Relaxed structures: Fm-3m Co(110) on P4/mmm MnIr(110)

3 cells of Co(110) on 2 of MnIr(110), with [001] along [001]; the film is strained by +3.9% and +2.7% in the plane and −3.6% along its normal. The learned potential PET-MAD placed the film on the substrate, for up to three pairs of terminations. DFT then relaxed up to 6 Å on each side of the interface, with the rest of the substrate held and the rest of the film rigid, and the same atoms of each slab alone.

The interface (Co30Ir12Mn12), relaxed in r2SCAN+rVV10:
54
Lattice="3.5982 0 0 0 7.7169 0 0 0 35.84" pbc="T T F"
Ir 1.799 0 6.78
Mn 0 1.929 6.78
Ir 1.799 3.859 6.78
Mn 0 5.788 6.78
Mn 0 0 8.709
Ir 1.799 1.929 8.709
Mn 0 3.859 8.709
Ir 1.799 5.788 8.709
Ir 1.799 0 10.639
Mn 0 1.929 10.639
Ir 1.799 3.859 10.639
Mn 0 5.788 10.639
Mn 0.001 0.008 12.56
Ir 1.8 1.929 12.586
Mn 0.001 3.85 12.56
Ir 1.8 5.787 12.561
Ir 1.801 0.006 14.517
Ir 1.801 3.853 14.519
Mn 0.001 5.787 14.464
Mn 0.001 1.929 14.573
Mn 0.002 3.92 16.273
Mn 0.003 7.654 16.26
Ir 1.802 5.788 16.479
Ir 1.788 1.924 16.664
Co 3.59 5.661 18.197
Co 3.583 0.624 18.418
Co 3.584 3.035 18.376
Co 1.791 4.429 19.258
Co 1.785 6.964 19.329
Co 1.783 1.807 19.397
Co 3.584 5.69 20.58
Co 3.59 0.541 20.703
Co 3.587 3.123 20.682
Co 1.788 4.412 21.796
Co 1.789 6.965 21.816
Co 1.79 1.838 21.86
Co 3.589 5.689 23.036
Co 3.588 0.541 23.08
Co 3.588 3.126 23.072
Co 1.789 1.831 24.296
Co 1.789 4.403 24.296
Co 1.789 6.975 24.296
Co 3.588 0.544 25.489
Co 3.588 3.117 25.489
Co 3.588 5.689 25.489
Co 1.789 1.831 26.683
Co 1.789 4.403 26.683
Co 1.789 6.975 26.683
Co 3.588 0.544 27.876
Co 3.588 3.117 27.876
Co 3.588 5.689 27.876
Co 1.789 1.831 29.069
Co 1.789 4.403 29.069
Co 1.789 6.975 29.069

The strained slab of Fm-3m Co(110) alone (Co30), relaxed in r2SCAN+rVV10:
30
Lattice="3.5982 0 0 0 7.7169 0 0 0 24" pbc="T T F"
Co 3.292 0.514 6.686
Co 3.292 3.086 6.686
Co 3.292 5.659 6.686
Co 1.493 1.8 7.687
Co 1.493 4.372 7.687
Co 1.493 6.944 7.687
Co 3.292 0.514 8.943
Co 3.292 3.086 8.943
Co 3.292 5.658 8.943
Co 1.493 1.8 10.139
Co 1.493 4.372 10.139
Co 1.493 6.944 10.139
Co 3.292 0.514 11.366
Co 3.292 3.086 11.366
Co 3.292 5.658 11.366
Co 1.493 1.8 12.597
Co 1.493 4.372 12.597
Co 1.493 6.944 12.597
Co 3.292 0.513 13.79
Co 3.292 3.086 13.79
Co 3.292 5.658 13.79
Co 1.493 1.8 14.983
Co 1.493 4.372 14.983
Co 1.493 6.944 14.983
Co 3.292 0.513 16.176
Co 3.292 3.086 16.176
Co 3.292 5.658 16.176
Co 1.493 1.8 17.369
Co 1.493 4.372 17.369
Co 1.493 6.944 17.369
